Relaxed crystal structures

La3Y3FePb2 (P-62m), relaxed in PBEsol:
{"group": "P-62m", "cell": {"a": 8.244, "c": 4.473}, "sites": [["La", "3f", 0.3972, 0, 0], ["Y", "3g", 0.7663, 0, 0.5], ["Fe", "1a", 0, 0, 0], ["Pb", "2d", "1/3", "2/3", 0.5]]}
